Relaxed point defects in Ag2GaBO4 (I-4)

Each is one defect in a periodic cell, named by the atoms that it adds and removes. Nearby atoms may have rearranged, and its site needn't be the most stable one. Unless it was free, the lattice is the bulk crystal's, which may come from another functional.

One Ag vacancy (Ag29B15Ga15O60, net moment 0.9 μB), relaxed in r2SCAN:
119
Lattice="9.7885 4.8943 0 4.8943 -9.7885 0 -22.0242 7.3414 -11.2602" pbc="T T T"
Ga -19.577 4.894 -11.258
Ga -14.731 -0.001 -11.217
Ag -17.136 2.409 -11.173
Ag -12.236 2.447 -11.247
Ag -7.336 2.485 -11.173
Ga -9.74 4.895 -11.217
O -15.292 -1.436 -10.238
O -14.061 1.412 -10.236
O -9.154 1.38 -10.218
O -15.317 3.515 -10.218
O -10.41 3.482 -10.236
O -18.922 6.255 -10.193
O -14.052 6.291 -10.225
O -9.179 6.331 -10.238
O -15.313 8.391 -10.225
O -10.444 8.428 -10.193
Ag -12.247 -0.005 -9.392
Ag -7.347 0.012 -9.374
B -9.793 2.434 -9.375
B -4.881 2.443 -9.392
B -14.679 2.461 -9.375
Ag -17.125 4.883 -9.374
Ag -12.224 4.9 -9.392
B -14.683 7.341 -9.383
B -9.802 7.346 -9.392
O -10.875 1.792 -8.574
O -13.596 3.103 -8.574
O -10.838 -3.077 -8.542
O -8.739 -1.817 -8.542
O -5.929 1.825 -8.531
O -8.778 3.057 -8.529
O -3.827 3.081 -8.549
O -10.856 6.707 -8.549
O -5.905 6.732 -8.529
O -8.754 7.963 -8.531
Ag -9.751 4.888 -7.594
Ag -4.932 4.9 -7.594
Ga -7.347 -2.446 -7.505
Ag -9.777 0.017 -7.488
Ag -4.894 0 -7.52
Ag -0.012 -0.017 -7.488
Ga -12.236 2.447 -7.509
Ga -2.441 2.446 -7.505
Ga -7.343 2.496 -7.55
Ga -7.34 7.293 -7.55
O -7.968 -3.844 -6.471
O -6.712 -1.054 -6.469
O -1.847 -1.074 -6.491
O -7.941 1.074 -6.491
O -3.077 1.054 -6.469
O -11.593 3.84 -6.478
O -6.707 3.845 -6.462
O -1.82 3.844 -6.471
O -7.976 5.944 -6.462
O -3.09 5.948 -6.478
Ag -0.019 -2.451 -5.654
Ag -9.77 2.451 -5.654
Ag -4.885 -2.458 -5.643
B -7.338 0.017 -5.644
B -2.451 -0.017 -5.644
B 2.456 -0.005 -5.637
Ag 0 2.447 -5.624
Ag -4.903 2.458 -5.643
B -7.341 4.894 -5.629
B -2.456 4.899 -5.637
O -3.5 -5.524 -4.782
O -1.395 -4.264 -4.782
O -3.505 -0.631 -4.794
O 1.397 -0.637 -4.802
O -6.284 0.631 -4.794
O -1.384 0.607 -4.811
O 3.503 0.625 -4.794
O -3.503 4.269 -4.794
O 1.384 4.287 -4.811
O -1.397 5.531 -4.802
Ag 2.447 -2.447 -3.753
Ga -4.894 0 -3.753
Ga 0.007 -0.006 -3.757
Ag -2.445 2.435 -3.764
Ag 2.445 2.46 -3.764
Ga -0.007 4.901 -3.757
Ga 0.006 -4.887 -3.749
Ag -2.46 -2.449 -3.743
Ag 7.354 -2.445 -3.743
Ga 4.888 -0.007 -3.749
O -0.607 -6.278 -2.696
O 0.637 -3.497 -2.705
O 5.519 -3.503 -2.713
O -0.625 -1.392 -2.713
O 4.258 -1.397 -2.705
O -4.264 1.389 -2.713
O 0.63 1.395 -2.725
O 5.501 1.384 -2.696
O -0.63 3.5 -2.725
O 4.264 3.505 -2.713
Ag 2.451 -4.913 -1.853
Ag 7.33 -4.903 -1.864
B 4.889 -2.456 -1.87
B 9.805 -2.451 -1.863
B 0.005 -2.439 -1.87
Ag -2.436 0.009 -1.864
Ag 2.444 0.019 -1.853
Ag 7.341 0 -1.883
B 0 2.447 -1.878
B 4.877 2.451 -1.863
O 3.845 -7.976 -1.045
O 5.944 -6.707 -1.045
O 3.84 -3.09 -1.029
O 8.734 -3.077 -1.037
O 1.054 -1.804 -1.029
O 5.944 -1.82 -1.036
O 10.863 -1.847 -1.016
O 3.82 1.847 -1.016
O 8.739 1.82 -1.036
O 5.948 3.077 -1.037
Ga 7.342 -2.441 -0.001
Ag 4.877 0.012 -0.019
Ag 9.806 -0.012 -0.019
Ga 7.34 2.441 -0.001
